Relaxed structures: amorphous SiO2/HfO2 with an oxide layer of 50% Be and 50% Li

Each slab has the added oxide between SiO2 below and HfO2 above. Learned potentials melted, quenched and relaxed it. DFT then relaxed only its middle, for up to 12 steps.

A slab (Be4Hf24Li4O102Si24), relaxed in r2SCAN:
158
Lattice="10.5 0 0 0 10.5 0 0 0 28" pbc="T T F"
O 8.34 2.939 5.403
O 9.342 5.638 5.643
O 2.795 9.296 5.834
O 4.373 0.968 5.991
O 0.444 3.66 6.002
O 0.24 7.899 5.967
Si 9.357 4.074 6.089
O 2.63 5.498 6.108
O 7.881 7.636 6.364
O 5.598 9.187 6.414
O 5.832 3.13 6.532
Si 9.432 7.019 6.51
Si 4.148 9.952 6.539
O 2.979 3.093 6.608
Si 1.805 4.212 6.733
O 5.072 6.774 6.701
Si 1.552 8.604 6.706
Si 4.413 2.364 6.84
Si 7.42 2.819 6.812
Si 6.339 7.835 6.978
Si 3.541 6.37 7.156
O 8.438 3.956 7.487
O 2.469 7.542 7.571
O 0.802 9.751 7.57
O 7.462 1.465 7.745
O 9.897 6.681 8.051
O 3.784 10.035 8.131
O 1.189 4.68 8.19
O 4.423 2.023 8.428
O 3.766 5.393 8.431
O 6.7 7.83 8.555
Si 0.62 0.262 8.809
O 9.77 1.144 8.796
O 1.883 1.278 8.81
Si 3.447 0.871 8.993
Si 0.252 5.694 9.051
Si 8.202 1.289 9.199
Li 4.118 3.674 9.314
O 4.069 7.579 9.669
Si 3.088 6.268 9.799
O 1.481 6.465 9.842
O 7.721 10.419 9.833
O 9.709 4.885 9.919
Si 5.686 7.659 9.888
O 8.026 2.605 10.133
O 0.766 9.941 10.209
O 5.471 3.689 10.434
O 3.954 0.785 10.52
O 6.006 6.293 10.783
O 5.955 8.937 10.815
Si 8.975 3.796 10.899
O 3.559 5.358 11.03
Si 7.477 9.476 11.127
O 8.33 8.11 11.239
Si 5.129 4.931 11.316
Li 6.384 2.454 11.391
O 10.084 2.967 11.654
O 7.945 4.673 11.774
Si 1.084 9.861 11.824
O 1.667 8.373 12.127
Si 3.783 0.688 12.178
O 2.154 0.52 12.279
Hf 7.674 6.619 12.387
O 7.628 10.439 12.411
O 10.197 10.053 12.61
O 4.508 2.07 12.798
O 4.563 9.968 12.796
O 5.319 4.644 12.911
Be 4.903 8.528 13.043
Be 10.105 2.757 13.126
O 6.165 7.552 13.326
Si 8.91 0.024 13.468
O 3.763 7.513 13.464
Si 2.131 7.722 13.573
O 9.13 1.617 13.798
Si 4.597 3.393 13.825
O 8.948 6.539 13.78
O 1.531 6.291 13.912
O 3.129 3.881 14.119
O 0.25 3.598 14.22
O 1.873 8.944 14.621
O 8.567 9.643 14.761
Hf 4.992 6.772 15.056
O 1.022 1.007 15.174
O 5.544 3.294 15.151
Hf 1.652 4.697 15.188
Hf 8.763 5.745 15.521
O 8.331 3.742 15.577
O 6.619 5.689 15.638
Hf 9.94 2.213 15.725
Si 1.533 10.086 15.701
Li 7.093 1.564 15.84
O 5.001 8.474 15.868
Be 6.797 4.09 15.954
O 3.382 6.057 16.069
O 0.178 5.939 16.152
O 5.462 1.018 16.429
O 0.268 9.573 16.621
O 0.494 3.47 16.749
O 8.702 0.994 16.752
O 3.015 3.201 16.828
Hf 8.643 9.454 16.813
O 8.601 7.222 16.904
O 2.657 10.127 16.916
Hf 4.865 2.697 17.373
Hf 4.958 9.816 17.368
O 6.725 3.596 17.577
O 6.854 9.287 17.68
Hf 10.365 6.6 18.028
Hf 3.149 6.473 18.087
O 1.54 7.774 18.131
Hf 1.707 3.155 18.298
O 1.443 5.204 18.417
Li 7.187 7.414 18.416
O 0.814 1.315 18.526
Hf 1.196 9.823 18.47
O 4.26 1.31 18.628
Be 7.886 3.861 18.598
O 4.211 4.849 18.612
O 9.09 4.877 18.577
O 4.205 8.231 18.561
O 9.727 8.648 18.617
O 2.793 3.148 20.213
O 8.045 3.148 20.203
O 2.795 6.647 20.214
O 8.046 6.647 20.203
O 2.793 10.149 20.214
O 8.044 10.149 20.204
O 0.072 3.145 20.404
O 5.319 3.143 20.409
O 0.073 6.645 20.402
O 5.32 6.643 20.407
O 0.071 10.143 20.405
O 5.319 10.143 20.409
Hf 4.206 1.394 20.7
Hf 9.459 1.394 20.688
Hf 4.206 4.893 20.7
Hf 9.458 4.894 20.688
Hf 4.208 8.393 20.699
Hf 9.459 8.393 20.688
Hf 1.541 3.143 21.796
Hf 6.795 3.142 21.79
Hf 1.541 6.643 21.796
Hf 6.795 6.642 21.789
Hf 1.541 10.143 21.796
Hf 6.795 10.142 21.79
O 0.395 1.393 22.216
O 2.836 1.397 22.173
O 5.649 1.393 22.221
O 8.088 1.396 22.161
O 0.394 4.895 22.218
O 2.836 4.894 22.172
O 5.648 4.893 22.221
O 8.088 4.895 22.159
O 0.394 8.392 22.218
O 2.836 8.396 22.17
O 5.648 8.392 22.221
O 8.088 8.395 22.158

A slab (Be4Hf24Li4O102Si24), relaxed in r2SCAN:
158
Lattice="10.5 0 0 0 10.5 0 0 0 27" pbc="T T F"
O 6.88 1.986 5.019
O 9.453 3.037 5.008
O 0.9 5.006 5.112
O 8.8 5.603 5.233
O 7.811 8.13 5.254
O 8.746 0.333 5.392
O 3.539 5.602 5.41
O 6.226 5.941 5.512
Si 8.409 1.913 5.595
Si 9.922 4.499 5.629
O 1.839 7.519 5.623
O 4.389 0.881 5.671
O 4.967 3.49 5.718
Si 5.539 1.998 5.942
Si 2.026 5.938 5.876
Si 7.684 6.596 5.855
O 10.185 8.838 5.941
O 2.057 10.131 5.923
Si 4.941 5.082 6.028
Si 8.664 9.329 6.002
Si 1.22 8.806 6.365
Si 3.386 0.126 6.713
O 8.416 2.32 7.166
O 10.035 4.465 7.258
O 3.985 9.291 7.398
O 5.978 1.661 7.487
O 1.813 5.718 7.477
O 7.998 6.759 7.47
O 8.048 9.364 7.522
O 4.933 5.23 7.632
O 3.024 1.074 7.956
O 1.264 8.725 7.987
O 1.68 3.224 8.054
Si 0.859 4.606 8.171
O 5.887 7.891 8.181
Si 7.259 2.281 8.281
Si 7.469 8.053 8.322
Si 4.512 8.521 8.7
O 6.691 3.72 8.837
Li 1.656 7.325 8.82
Si 2.741 2.314 8.892
Si 5.205 4.345 8.95
O 4.071 3.209 9.185
O 3.566 7.317 9.317
O 7.784 1.503 9.581
O 0.563 5.155 9.67
O 8.06 7.939 9.782
O 4.852 9.437 10.031
O 5.108 5.358 10.238
O 2.208 1.736 10.297
Si 3.961 6.419 10.644
O 10.16 1.461 10.751
Si 8.593 1.811 10.978
O 0.822 7.431 10.977
Si 1.026 5.796 11.092
O 2.647 5.645 11.185
O 8.522 3.41 11.316
Si 1.12 1.167 11.359
Si 8.011 7.963 11.36
O 1.193 10.014 11.532
Si 5.151 8.977 11.563
O 4.505 7.479 11.758
Si 0.397 8.687 11.914
O 6.745 8.819 11.871
O 9.274 8.863 11.865
O 7.985 6.491 11.977
O 7.91 1.003 12.15
O 0.183 5.245 12.332
Li 6.16 1.305 12.419
O 4.709 10.105 12.622
Hf 8.627 4.791 12.657
O 1.433 1.843 12.768
Li 8.194 10.035 13.11
O 0.597 8.261 13.498
Be 2.627 2.317 13.55
O 3.193 3.748 13.679
O 7.107 4.122 13.949
Li 0.496 6.051 14.144
O 6.081 1.393 14.288
O 9.281 5.417 14.545
O 3.215 1.262 14.633
Hf 4.886 10.42 14.604
O 3.617 7.921 14.668
Be 5.064 7.465 14.818
O 6.124 8.586 14.798
Be 6.578 2.765 14.9
O 8.975 9.236 14.861
Si 0.022 8.778 14.956
Hf 3.816 4.551 15.255
O 5.318 6.066 15.559
O 1.134 9.752 15.629
Hf 7.8 5.049 15.671
O 5.342 3.339 15.887
O 0.269 7.391 15.852
O 7.825 2.991 16.055
O 2.385 5.851 16.088
Hf 2.465 8.024 16.238
Hf 7.559 8.865 16.32
O 3.52 9.934 16.326
Hf 2.392 1.131 16.467
O 6.156 10.345 16.521
O 2.742 3.244 16.631
O 7.484 6.887 16.62
Be 2.493 4.82 17.361
O 9.149 4.881 17.412
O 4.058 7.895 17.569
O 9.269 9.279 17.569
Hf 0.03 6.452 17.748
Hf 5.538 6.472 17.67
Hf 4.845 3.042 17.813
O 4.05 4.975 17.827
O 3.855 1.245 17.923
Hf 4.851 9.833 17.863
O 1.024 0.711 17.98
Hf 8.246 3.022 17.952
Si 10.051 0.006 18.241
O 9.121 1.304 18.248
O 6.566 4.654 18.218
O 1.281 8.035 18.213
O 6.508 1.86 18.294
O 1.27 5.036 18.283
O 6.415 8.414 18.267
O 5.182 3.109 19.9
O 10.431 3.105 19.892
O 5.182 6.609 19.899
O 10.43 6.608 19.892
O 5.183 10.112 19.9
O 10.432 10.109 19.896
O 2.462 3.111 20.087
O 7.711 3.112 20.093
O 2.461 6.609 20.092
O 7.711 6.613 20.099
O 2.463 10.108 20.091
O 7.712 10.114 20.094
Hf 1.347 1.359 20.373
Hf 6.596 1.362 20.383
Hf 1.349 4.858 20.374
Hf 6.599 4.862 20.384
Hf 1.349 8.359 20.375
Hf 6.6 8.363 20.382
Hf 3.933 3.109 21.483
Hf 9.187 3.109 21.481
Hf 3.935 6.608 21.484
Hf 9.189 6.609 21.483
Hf 3.935 10.109 21.483
Hf 9.186 10.111 21.483
O 10.485 4.857 21.849
O 2.79 1.362 21.899
O 5.232 1.359 21.859
O 8.041 1.363 21.907
O 10.484 1.36 21.852
O 2.79 4.859 21.904
O 5.233 4.861 21.858
O 8.043 4.86 21.91
O 2.79 8.36 21.905
O 5.233 8.359 21.855
O 8.043 8.365 21.909
O 10.485 8.354 21.851

A slab (Be4Hf24Li4O102Si24), relaxed in r2SCAN:
158
Lattice="10.5 0 0 0 10.5 0 0 0 28" pbc="T T F"
O 8.882 0.385 5.151
O 0.942 1.291 5.244
O 3.593 0.827 5.378
O 0.524 9.231 5.373
O 6.196 0.616 5.463
O 0.556 6.672 5.605
Si 10.387 0.167 5.731
O 7.774 2.646 5.944
O 2.601 3.229 5.886
Si 7.65 1.052 5.997
Si 2.325 1.642 5.987
O 9.667 4.363 6.102
O 2.803 8.039 6.11
Si 1.197 8.036 6.226
O 5.389 7.23 6.293
Si 4.857 0.524 6.361
O 7.023 5.058 6.367
Si 8.195 3.984 6.723
O 4.294 5.002 6.698
Si 0.125 5.529 6.671
Si 5.708 5.776 6.954
Si 4.173 8.086 6.97
Si 2.924 4.26 7.101
O 4.696 9.592 7.063
O 10.269 0.291 7.341
O 1.544 5.079 7.332
O 7.701 0.554 7.548
O 2.305 1.253 7.59
O 4.858 1.587 7.619
O 9.619 6.216 7.765
O 0.794 8.129 7.823
O 8.791 8.791 8.245
O 8.339 3.732 8.319
Si 8.999 10.402 8.251
Si 3.509 1.893 8.497
O 3.242 3.494 8.506
O 5.988 5.991 8.542
O 3.883 7.493 8.464
Si 9.894 7.629 8.502
Si 4.931 6.781 9.509
O 9.209 0.496 9.679
O 3.53 1.253 9.946
Si 8.513 3.8 9.952
O 10.031 7.554 10.094
O 8.959 5.271 10.437
O 5.812 7.841 10.372
O 4.086 5.785 10.481
Be 9.778 1.432 10.592
O 9.771 2.928 10.577
O 7.131 3.398 10.724
Si 9.332 6.618 11.202
O 7.557 9.657 11.349
Si 3.51 1.061 11.545
Si 6.758 8.251 11.616
Li 0.857 3.609 11.754
O 7.966 7.187 11.859
O 3.785 10.007 11.927
O 9.907 0.572 12.018
O 1.913 1.36 12.002
Si 3.733 5.759 12.086
O 4.558 2.07 12.194
O 3.433 7.368 12.339
Si 8.308 0.062 12.442
O 10.426 6.575 12.364
Hf 6.237 3.154 12.463
O 2.227 5.151 12.483
O 1.422 9.295 12.565
Si 0.888 0.306 12.729
O 7.444 1.392 12.777
O 4.961 4.892 12.757
Si 3.006 8.851 12.784
O 5.928 8.358 12.97
Si 0.924 5.79 13.384
O 7.731 4.245 13.567
O 0.106 4.41 13.68
Be 9.215 3.807 13.93
O 8.525 9.906 13.894
O 0.805 0.678 14.296
O 3.349 8.967 14.363
O 1.322 6.848 14.528
Li 8.257 7.818 14.516
O 9.305 2.398 14.628
O 6.138 2.516 14.692
Hf 5.34 8.057 14.838
Hf 7.538 0.944 15.028
O 6.737 6.673 15.063
Hf 6.594 4.723 15.213
O 4.056 6.515 15.206
Si 10.472 1.57 15.406
O 6.23 9.854 15.381
Be 4.915 2.554 15.736
Li 2.603 0.439 15.765
Li 10.05 9.273 15.869
O 4.715 4.099 15.981
Be 3.676 5.242 16.001
Hf 2.501 7.681 16.041
O 9.426 0.603 16.233
O 8.704 8.098 16.246
O 4.333 1.258 16.312
O 1.146 2.183 16.308
O 7.977 4.292 16.472
O 1.438 9.432 16.481
O 2.314 5.68 16.683
O 4.361 8.637 16.706
O 7.032 1.089 16.97
Hf 5.37 10.303 17.185
Hf 8.483 7.716 18.077
O 9.92 6.256 18.2
Hf 8.604 0.619 18.286
Hf 1.562 2.411 18.312
Hf 8.662 4.454 18.325
O 2.124 7.697 18.299
Hf 1.391 5.68 18.445
O 2.756 0.651 18.474
O 0.159 3.903 18.473
O 9.779 9.245 18.474
O 7.073 9.52 18.491
Hf 1.243 9.648 18.471
O 2.764 4.086 18.589
O 7.266 6.022 18.608
O 0.134 1.042 18.7
O 7.863 2.534 18.861
O 4.717 9.492 19.636
O 4.793 2.44 19.732
O 4.686 5.993 19.799
O 8.157 0.551 20.298
O 8.164 4.399 20.329
O 2.246 6.003 20.339
O 8.145 7.793 20.296
Hf 3.751 0.742 20.36
O 2.3 2.396 20.386
Hf 3.803 4.195 20.351
Hf 3.766 7.722 20.363
O 2.27 9.417 20.359
Hf 6.68 2.474 20.634
Hf 6.679 5.978 20.634
Hf 6.68 9.475 20.637
O 5.79 0.725 21.259
O 10.265 2.465 21.29
O 5.791 4.225 21.252
O 10.264 5.971 21.293
O 5.789 7.725 21.261
O 10.264 9.469 21.302
Hf 9.201 0.723 22.006
Hf 9.203 4.223 21.994
Hf 9.202 7.723 22.002
O 2.842 0.721 22.18
Hf 1.515 2.47 22.227
O 2.844 4.225 22.178
Hf 1.516 5.972 22.229
O 2.846 7.723 22.19
Hf 1.517 9.469 22.232
O 7.986 5.967 22.349
O 7.987 2.473 22.353
O 7.985 9.469 22.36
O 0.476 0.723 23.076
O 0.477 4.218 23.066
O 0.475 7.718 23.074

A slab (Be4Hf24Li4O102Si24), relaxed in r2SCAN:
158
Lattice="10.5 0 0 0 10.5 0 0 0 28" pbc="T T F"
O 8.595 2.858 5.437
O 0.786 3.398 5.614
O 10.207 0.818 5.702
O 5.875 2.416 5.759
O 2.65 5.409 5.776
O 3.262 2.797 5.912
Si 10.053 2.413 6.04
O 3.583 8.041 5.986
O 1.741 9.798 5.978
O 4.184 0.282 6.198
Si 7.246 3.088 6.339
Si 2.167 3.931 6.317
Si 4.482 1.883 6.443
O 9.866 8.601 6.396
O 5.073 6.066 6.55
Si 0.245 10.005 6.512
O 7.181 4.684 6.621
Si 3.532 6.531 6.59
O 7.477 7.368 6.587
Si 3.209 9.513 6.573
Si 6.567 6.095 7.124
Si 8.673 8.107 7.42
O 10.048 2.59 7.65
O 7.49 2.323 7.748
O 4.572 2.184 8.032
O 2.063 4.099 7.951
O 2.935 6.519 8.11
O 0.291 10.341 8.102
O 3.147 9.309 8.176
O 8.343 9.506 8.215
Si 8.811 2.454 8.67
O 6.499 6.269 8.745
O 8.938 7.068 8.689
Si 2.335 5.307 9.022
Si 9.527 10.202 9.112
O 8.739 3.792 9.524
O 8.982 1.154 9.592
Si 4.645 1.702 9.558
Si 7.665 6.832 9.753
Si 3.481 9.352 9.763
O 4.463 0.15 9.856
O 3.628 4.897 9.956
O 1.109 5.602 10
O 6.038 2.221 10.197
O 4.368 8.162 10.37
O 10.058 9.509 10.447
O 3.446 2.348 10.495
O 6.956 8 10.621
O 2.173 9.496 10.713
O 8.241 5.867 10.911
Si 8.669 4.339 11.027
Si 3.612 3.843 11.165
Si 5.548 8.008 11.506
Si 0.765 9.896 11.495
Si 0.978 5.166 11.57
Si 6.248 2.689 11.739
O 10.156 4.184 11.662
O 7.629 3.474 11.878
O 2.199 4.091 11.939
O 1.01 0.91 11.967
Li 2.871 1.138 12.074
O 4.965 3.679 12.056
Li 0.498 2.602 12.295
O 5.246 6.746 12.404
O 5.617 9.39 12.416
O 0.888 6.377 12.535
O 6.318 1.409 12.697
O 0.307 9.099 12.825
Si 6.389 10.429 13.378
Be 4.97 6.01 13.731
O 7.848 9.921 13.812
Li 1.235 1.087 14.035
O 3.154 1.596 14.008
Be 0.537 6.391 13.983
O 0.857 2.997 14.08
O 3.726 5.235 14.208
O 8.451 4.318 14.416
Hf 9.631 9.15 14.376
O 5.484 0.24 14.75
O 9.998 7.234 14.728
O 6.164 6.117 14.814
Hf 2.539 3.889 14.936
Si 4.287 1.365 15.112
Be 7.316 5.065 15.056
O 1.069 5.444 15.086
O 0.152 0.083 15.239
Hf 9.989 3.667 15.38
O 4.609 2.91 15.579
O 1.68 8.456 16.132
O 3.891 0.651 16.527
O 7.121 4.819 16.633
O 9.518 2.168 16.691
O 1.506 3.541 16.689
Hf 0.351 6.759 16.7
O 6.919 8.52 16.688
O 9.706 5.101 16.812
Hf 5.876 6.662 16.753
O 9.669 8.557 16.77
O 6.621 1.533 16.974
O 4.349 8.155 17.005
Hf 0.6 10.118 17.144
Hf 5.806 10.144 17.154
Hf 5.67 3.445 17.312
Si 2.761 8.189 17.36
O 4.688 5.259 17.509
Be 0.48 2.704 17.656
O 2.116 6.764 17.846
O 1.304 1.372 17.892
O 2.313 9.556 18.19
Hf 8.309 1.593 18.31
Hf 8.342 8.446 18.327
Hf 3.204 1.107 18.445
Hf 8.459 4.992 18.367
O 7.183 6.668 18.406
Li 3.01 5.098 18.467
O 7.335 10.219 18.519
O 4.316 2.82 18.643
O 7.244 3.308 18.688
O 9.78 6.755 18.698
O 9.799 10.228 18.716
O 9.911 3.204 18.833
O 4.729 10.319 18.821
O 3.378 1.417 20.458
O 8.629 1.423 20.452
O 3.374 4.92 20.455
O 8.623 4.922 20.453
O 3.377 8.421 20.458
O 8.626 8.414 20.455
O 5.906 1.417 20.645
O 5.902 4.917 20.646
O 5.903 8.418 20.646
O 0.654 1.416 20.654
O 0.652 4.917 20.658
O 0.654 8.411 20.657
Hf 4.788 3.166 20.936
Hf 10.039 3.166 20.939
Hf 4.787 6.667 20.935
Hf 10.037 6.664 20.945
Hf 4.787 10.167 20.94
Hf 10.041 10.164 20.939
Hf 2.125 1.414 22.043
Hf 7.375 1.417 22.035
Hf 2.126 4.915 22.044
Hf 7.372 4.916 22.037
Hf 2.125 8.413 22.046
Hf 7.373 8.416 22.038
O 3.418 3.166 22.409
O 8.666 3.169 22.408
O 3.421 6.667 22.412
O 8.667 6.666 22.417
O 3.419 10.169 22.415
O 8.667 10.17 22.406
O 0.977 3.165 22.47
O 6.225 3.167 22.463
O 0.978 6.664 22.476
O 6.226 6.667 22.461
O 0.976 10.163 22.468
O 6.226 10.167 22.463

A slab (Be4Hf24Li4O102Si24), relaxed in r2SCAN:
158
Lattice="10.5 0 0 0 10.5 0 0 0 28" pbc="T T F"
O 2.804 2.815 5.513
O 8.186 3.61 5.495
O 4.209 0.537 5.724
O 5.684 2.677 5.661
O 0.268 4.088 5.834
O 9.304 6.249 5.751
O 7.726 0.898 5.879
O 0.856 7.983 5.936
Si 4.201 2.12 6.086
Si 7.235 2.443 6.169
Si 9.264 4.665 6.168
O 3.549 8.567 6.244
O 8.827 8.846 6.177
O 6.186 9.282 6.157
Si 1.425 3.113 6.405
Si 9.853 7.605 6.487
Si 4.667 9.713 6.545
Si 7.643 9.903 6.57
O 0.707 1.694 6.799
Si 2.077 8.446 6.92
O 1.689 9.894 7.524
O 4.124 2.274 7.692
O 8.797 4.752 7.723
O 7.365 2.613 7.791
O 1.978 3.761 7.79
Si 0.971 0.713 8.082
O 10.065 7.369 8.114
O 4.688 10.034 8.134
O 2.145 7.383 8.152
O 7.71 10.076 8.181
Si 2.926 2.761 8.659
Si 7.881 3.848 8.709
O 10.11 0.345 8.844
O 1.993 1.491 9.089
Si 0.854 7.152 9.117
Si 8.423 0.367 9.423
O 6.751 4.713 9.426
Si 5.562 10.432 9.486
O 6.809 1.005 9.673
O 8.78 2.993 9.801
O 3.595 3.456 9.915
O 1.055 5.792 9.966
O 6.034 9.004 10.097
O 0.723 8.359 10.191
O 4.425 0.584 10.498
Li 2.419 0.502 10.682
Si 6.705 5.153 10.998
O 8.589 10.387 10.972
O 6.865 6.734 11.084
Si 9.123 3.353 11.38
O 0.158 3.86 11.355
Si 1.138 5.114 11.442
Si 3.928 3.811 11.453
Si 6.113 8.115 11.45
O 5.284 4.665 11.595
O 7.974 4.465 11.733
Si 0.908 8.955 11.723
O 1.056 0.036 11.776
O 2.646 4.691 11.921
Si 4.741 0.936 12.102
O 4.745 7.885 12.169
O 6.346 0.926 12.341
O 4.093 2.436 12.296
Si 7.661 10.442 12.345
O 9.065 2.17 12.397
O 2.219 8.277 12.366
O 7.054 8.938 12.532
O 10.118 8.395 12.606
O 0.686 6.024 12.683
Be 3.634 8.764 12.829
O 3.903 10.385 12.949
Li 1.843 0.508 13.502
Be 9.67 1.278 13.453
Si 10.167 7.037 13.477
O 8.716 6.354 13.617
Li 2.438 6.846 13.55
O 8.491 0.211 13.735
Li 5.779 8.843 14.203
O 3.706 8.203 14.438
O 0.278 1.3 14.46
O 0.38 7.201 14.918
Hf 7.588 5.848 15.119
Be 7.864 0.372 15.182
O 6.32 7.284 15.327
O 2.111 10.295 15.293
O 6.443 4.289 15.382
O 6.416 10.479 15.435
Si 2.99 9.013 15.583
Hf 0.371 0.594 16.266
O 8.758 0.874 16.366
O 8.964 5.946 16.575
O 2.165 8.069 16.631
O 4.205 9.244 16.776
O 4.106 5.551 16.914
Hf 0.288 7.176 16.944
O 10.013 9.122 16.942
O 4.729 2.052 17.04
Hf 5.349 7.313 17.084
O 0.111 2.401 17.167
Hf 5.57 3.984 17.151
Hf 5.748 0.18 17.254
O 1.008 5.295 17.319
O 6.684 8.725 17.742
O 6.519 5.869 17.837
O 1.986 0.375 17.933
Be 0.605 3.772 17.852
O 7.389 3.513 17.965
Hf 8.799 2.021 18.2
O 7.271 0.593 18.436
Hf 8.368 5.404 18.443
Hf 8.547 9.294 18.378
Hf 3.207 1.958 18.47
Hf 2.741 5.522 18.451
Hf 2.791 8.992 18.508
O 1.993 3.552 18.579
O 1.607 7.344 18.806
O 9.319 7.294 18.772
O 4.231 7.424 18.846
O 4.358 0.217 18.946
O 4.444 3.847 18.929
O 9.748 3.913 18.888
O 9.758 0.343 18.957
O 3.214 2.068 20.545
O 8.464 2.076 20.548
O 3.219 5.574 20.544
O 8.467 5.573 20.55
O 3.217 9.079 20.548
O 8.468 9.073 20.549
O 0.492 2.074 20.744
O 5.742 2.071 20.742
O 0.495 5.572 20.738
O 5.745 5.574 20.746
O 0.494 9.073 20.746
O 5.747 9.074 20.739
Hf 4.628 0.322 21.032
Hf 9.88 0.323 21.032
Hf 4.631 3.822 21.028
Hf 9.878 3.823 21.033
Hf 4.633 7.324 21.03
Hf 9.881 7.322 21.033
Hf 1.966 2.072 22.132
Hf 7.213 2.072 22.132
Hf 1.967 5.571 22.128
Hf 7.217 5.572 22.136
Hf 1.966 9.073 22.134
Hf 7.216 9.073 22.132
O 3.259 0.324 22.508
O 8.508 0.325 22.503
O 3.261 3.822 22.498
O 8.51 3.824 22.508
O 3.261 7.324 22.5
O 8.511 7.323 22.506
O 0.818 0.323 22.56
O 6.066 0.322 22.559
O 0.82 3.825 22.558
O 6.068 3.822 22.557
O 0.82 7.32 22.559
O 6.069 7.326 22.56

A slab (Be4Hf24Li4O102Si24), relaxed in r2SCAN:
158
Lattice="10.5 0 0 0 10.5 0 0 0 27" pbc="T T F"
O 7.322 1.73 5.063
O 6.641 9.567 5.142
O 9.236 10.458 5.171
O 7.495 7.1 5.328
O 0.609 8.67 5.287
O 7.77 4.581 5.38
O 1.306 0.767 5.531
Si 7.697 0.242 5.615
O 10.034 6.24 5.594
O 4.83 7.526 5.73
O 2.22 6.694 5.788
Si 0.179 10.134 5.826
Si 6.352 8.117 5.874
O 3.028 2.708 6.001
Si 7.357 3.101 5.969
Si 8.454 5.959 5.97
O 4.219 4.967 6.09
Si 0.727 7.261 6.088
Si 3.73 6.478 6.355
O 5.844 3.1 6.586
Si 1.938 1.7 6.703
Si 4.263 3.494 6.757
O 8.655 2.882 6.898
O 7.672 0.173 7.249
O 0.671 2.4 7.504
O 6.643 8.289 7.457
O 0.143 10.117 7.456
O 8.443 6.073 7.604
O 0.541 7.594 7.689
O 2.887 0.908 7.789
O 3.634 6.554 7.952
Si 9.725 2.888 8.085
O 3.903 3.24 8.35
Si 7.491 9.409 8.258
Si 0.024 8.908 8.537
O 10.012 4.357 8.72
O 8.902 8.841 8.872
Si 8.73 5.334 9.034
Si 3.273 1.673 9.25
O 9.179 2.032 9.355
Li 5.474 3.495 9.518
O 7.609 4.159 9.539
Si 3.62 6.601 9.531
O 6.682 9.98 9.532
O 4.863 1.482 9.71
O 3.312 8.159 9.818
O 0.833 9.039 9.905
O 2.479 5.541 10.056
O 5.094 6.158 10.088
O 2.784 0.314 10.204
O 2.371 2.757 10.18
O 9.149 6.332 10.172
Si 8.212 2.84 10.397
Li 0.455 5.853 10.409
Si 5.995 0.614 10.473
Si 2.372 9.309 10.454
Li 8.222 7.771 10.713
O 7.007 1.855 10.777
Si 2.491 4.143 11.003
Si 5.517 6.609 11.62
O 6.487 7.899 11.567
O 8.891 3.287 11.764
O 1.08 4.495 11.834
O 5.601 10.401 11.86
O 3.705 4.162 12.018
O 2.455 8.995 12.03
O 6.452 5.42 12.315
Be 6.4 9.175 12.408
O 4.177 6.726 12.484
O 0.854 6.921 12.813
Li 4.058 0.671 12.91
Be 3.773 5.316 13.102
Si 0.897 5.335 13.242
Si 1.574 8.341 13.208
O 0.387 9.452 13.368
O 0.058 1.591 13.519
Hf 9.153 2.872 13.657
O 7.287 9.233 13.704
O 7.654 1.506 13.944
O 10.009 4.841 13.926
Si 6.332 5.219 13.91
O 2.272 5.143 14.124
Si 0.76 0.316 14.211
O 4.979 1.683 14.245
Be 6.34 2.302 14.156
O 2.357 0.665 14.293
O 4.799 5.072 14.343
O 7.153 3.859 14.398
Be 7.439 0.1 14.469
O 2.409 8.261 14.571
O 7.221 6.357 14.734
Hf 8.001 8.25 15.394
O 0.005 10.458 15.611
Hf 3.594 1.442 15.767
O 9.506 3.304 15.858
O 9.51 6.887 15.906
O 4.79 10.127 15.927
Hf 3.241 4.824 15.957
Hf 8.549 5.062 15.959
O 7.615 10.142 15.951
O 4.55 3.282 16.098
O 4.039 6.753 16.21
O 2.068 2.885 16.282
Hf 3.297 8.727 16.285
O 2.426 0.053 16.912
O 1.549 5.276 17.03
O 6.917 7.986 16.979
O 6.901 4.978 17.12
Hf 0.418 3.292 17.32
O 7.039 1.666 17.418
O 1.684 8.226 17.379
Hf 6.105 10.391 17.422
Hf 5.53 6.665 17.539
Hf 0.315 6.831 17.519
Hf 0.553 10.165 17.476
Hf 5.843 3.189 17.574
O 4.577 1.432 17.899
O 9.624 5.008 17.856
O 10.251 1.505 17.97
O 4.425 4.937 18.003
O 4.584 8.51 18.008
O 9.732 8.587 17.987
O 0.459 3.246 19.614
O 5.707 3.251 19.608
O 5.708 6.747 19.606
O 0.461 6.752 19.613
O 0.46 10.248 19.618
O 5.709 10.248 19.607
O 3.178 3.249 19.799
O 8.433 3.25 19.807
O 3.182 6.75 19.807
O 8.431 6.752 19.802
O 8.434 10.249 19.808
O 3.181 10.252 19.8
Hf 4.298 1.501 20.087
Hf 9.55 1.5 20.099
Hf 4.295 4.998 20.089
Hf 9.546 5.002 20.093
Hf 4.298 8.501 20.087
Hf 9.55 8.499 20.098
Hf 1.712 3.248 21.197
Hf 6.959 3.249 21.194
Hf 1.712 6.749 21.198
Hf 6.959 6.749 21.192
Hf 1.716 10.248 21.199
Hf 6.962 10.248 21.194
O 0.417 1.5 21.575
O 2.861 1.499 21.616
O 5.665 1.502 21.561
O 8.106 1.499 21.62
O 0.414 5.003 21.566
O 2.856 4.995 21.618
O 5.661 5 21.564
O 8.104 5.002 21.617
O 0.42 8.498 21.573
O 2.862 8.502 21.617
O 5.666 8.5 21.561
O 8.108 8.497 21.62
